Relaxed structures: Pm-3m Pd3Sn(100) on Fm-3m Cu(100)

2 cells of Pd3Sn(100) on 5 of Cu(100), with [01-1] along [01-3]; the film is strained by −0.1% and −0.1% in the plane and +0.2% along its normal. The learned potential PET-MAD placed the film on the substrate, for up to three pairs of terminations. DFT then relaxed up to 6 Å on each side of the interface, with the rest of the substrate held and the rest of the film rigid, and the same atoms of each slab alone.

The interface (35 Cu, 18 Pd and 6 Sn atoms), relaxed in r2SCAN+rVV10:
59
Lattice="2.5239 5.0479 0 -5.0479 2.5239 0 0 0 35.84" pbc="T T F"
Cu -2.524 2.523 6.66
Cu 0 2.523 6.66
Cu -2.524 5.047 6.66
Cu 0 5.047 6.66
Cu -2.524 7.57 6.66
Cu -1.263 1.261 8.378
Cu -3.787 3.784 8.378
Cu -1.263 3.784 8.378
Cu 1.261 3.784 8.378
Cu -1.263 6.308 8.378
Cu 0.001 0.001 10.156
Cu -2.523 2.525 10.156
Cu 0.001 2.525 10.156
Cu -2.523 5.049 10.156
Cu 0.001 5.049 10.156
Cu -1.262 1.262 11.91
Cu -3.786 3.786 11.91
Cu -1.262 3.786 11.91
Cu 1.262 3.786 11.91
Cu -1.262 6.31 11.91
Cu -0.002 0.004 13.689
Cu -2.524 2.524 13.674
Cu 0.002 2.52 13.689
Cu -2.52 5.05 13.689
Cu -0.004 5.045 13.689
Cu -1.285 1.273 15.461
Cu -3.762 3.774 15.461
Cu -1.274 3.762 15.461
Cu 1.262 3.786 15.453
Cu -1.251 6.333 15.46
Cu -0.021 0.033 17.183
Cu 0.021 2.49 17.183
Cu -0.033 5.027 17.183
Cu -2.49 5.069 17.184
Cu -2.525 2.524 17.38
Pd -1.386 0.873 19.188
Pd -0.872 3.663 19.188
Pd -3.662 4.178 19.19
Pd -1.653 6.435 19.19
Pd 1.26 3.786 21.133
Pd -2.524 2.523 21.218
Sn -0.001 1.26 21.377
Sn -1.264 5.047 21.377
Pd -0.627 3.152 23.268
Pd -3.155 4.422 23.268
Pd 0.628 5.672 23.268
Pd -1.9 6.941 23.268
Sn 0 1.26 25.239
Sn -1.262 5.046 25.239
Pd -2.527 2.523 25.274
Pd 1.259 3.785 25.274
Pd -0.628 3.154 27.263
Pd -3.151 4.418 27.266
Pd 0.635 5.68 27.266
Pd -1.89 6.94 27.263
Sn 0.003 1.261 29.194
Pd -2.521 2.524 29.227
Pd 1.265 3.786 29.227
Sn -1.259 5.046 29.194

The strained slab of Pm-3m Pd3Sn(100) alone (18 Pd and 6 Sn atoms), relaxed in r2SCAN+rVV10:
24
Lattice="2.5239 5.0479 0 -5.0479 2.5239 0 0 0 23.04" pbc="T T F"
Pd -0.634 3.15 6.588
Pd -3.158 4.412 6.588
Pd 0.628 5.674 6.588
Pd -1.896 6.936 6.588
Sn -0.003 1.257 8.441
Sn -1.265 5.043 8.441
Pd -2.527 2.52 8.542
Pd 1.259 3.782 8.542
Pd -0.634 3.15 10.502
Pd -3.158 4.413 10.502
Pd 0.628 5.675 10.502
Pd -1.896 6.936 10.502
Sn -0.002 1.257 12.444
Sn -1.264 5.043 12.444
Pd -2.529 2.521 12.479
Pd 1.257 3.783 12.479
Pd -0.63 3.152 14.468
Pd -3.153 4.415 14.471
Pd 0.633 5.677 14.471
Pd -1.892 6.938 14.468
Sn 0.001 1.258 16.4
Pd -2.523 2.521 16.433
Pd 1.263 3.783 16.433
Sn -1.26 5.044 16.4

The interface (35 Cu, 18 Pd and 6 Sn atoms), relaxed in r2SCAN+rVV10:
59
Lattice="2.5239 5.0479 0 -5.0479 2.5239 0 0 0 35.84" pbc="T T F"
Cu -2.524 2.523 6.624
Cu 0 2.523 6.624
Cu -2.524 5.047 6.624
Cu 0 5.047 6.624
Cu -2.524 7.57 6.624
Cu -1.263 1.261 8.342
Cu -3.787 3.784 8.342
Cu -1.263 3.784 8.342
Cu 1.261 3.784 8.342
Cu -1.263 6.308 8.342
Cu 0.001 0.001 10.12
Cu -2.523 2.525 10.12
Cu 0.001 2.525 10.12
Cu -2.523 5.049 10.12
Cu 0.001 5.049 10.12
Cu -1.262 1.262 11.873
Cu -3.786 3.786 11.873
Cu -1.262 3.786 11.873
Cu 1.262 3.786 11.873
Cu -1.262 6.31 11.873
Cu 0 5.047 13.64
Cu -2.521 2.521 13.652
Cu -0.002 2.525 13.652
Cu -2.531 5.059 13.657
Cu -2.516 7.56 13.658
Cu -1.272 1.231 15.414
Cu -3.785 3.785 15.406
Cu -1.252 3.815 15.414
Cu 1.24 3.796 15.448
Cu -1.238 6.298 15.449
Cu -0.042 2.461 17.127
Cu -2.481 2.585 17.131
Cu -2.566 5.09 17.194
Cu -2.48 7.53 17.191
Cu 0.001 5.045 17.334
Pd -3.402 1.735 19.301
Pd 0.87 3.291 19.305
Sn -0.702 0.809 19.479
Sn -1.829 4.217 19.478
Pd -3.789 3.774 21.316
Pd -1.265 2.514 21.394
Pd -0.003 5.037 21.402
Pd -2.527 6.298 21.477
Sn -0.629 0.594 23.448
Pd -3.128 1.916 23.368
Pd 0.599 3.11 23.367
Sn -1.901 4.431 23.449
Pd -1.265 2.513 25.379
Pd -3.789 3.774 25.381
Pd -0.004 5.036 25.381
Pd -2.526 6.299 25.379
Pd -3.155 1.882 27.34
Pd 0.631 3.144 27.34
Sn -0.632 0.618 27.415
Sn -1.894 4.404 27.415
Pd -1.26 2.51 29.262
Pd -3.787 3.773 29.262
Pd -0.001 5.035 29.262
Pd -2.522 6.295 29.262

The strained slab of Pm-3m Pd3Sn(100) alone (18 Pd and 6 Sn atoms), relaxed in r2SCAN+rVV10:
24
Lattice="2.5239 5.0479 0 -5.0479 2.5239 0 0 0 23.04" pbc="T T F"
Pd -3.155 1.878 6.563
Pd 0.631 3.14 6.563
Sn -0.631 0.616 6.7
Sn -1.893 4.402 6.7
Pd -1.262 2.509 8.569
Pd -3.786 3.771 8.568
Pd 0 5.033 8.568
Pd -2.524 6.295 8.569
Pd -3.155 1.878 10.509
Pd 0.631 3.14 10.509
Sn -0.631 0.616 10.661
Sn -1.893 4.402 10.661
Pd -1.262 2.51 12.55
Pd -2.524 6.296 12.55
Pd -3.787 3.771 12.552
Pd -0.001 5.033 12.552
Pd -3.152 1.879 14.51
Pd 0.634 3.141 14.51
Sn -0.63 0.615 14.585
Sn -1.892 4.401 14.585
Pd -1.258 2.506 16.433
Pd -3.785 3.769 16.433
Pd 0.001 5.032 16.433
Pd -2.52 6.292 16.433
